Relaxed crystal structures

FeNi2 (P4/mmm), relaxed in r2SCAN:
{"group": "P4/mmm", "cell": {"a": 3.524, "c": 10.559}, "sites": [["Fe", "1a", 0, 0, 0], ["Fe", "1c", 0.5, 0.5, 0], ["Fe", "2g", 0, 0, 0.3334], ["Ni", "4i", 0, 0.5, 0.1696], ["Ni", "2h", 0.5, 0.5, 0.3355], ["Ni", "2e", 0, 0.5, 0.5]]}
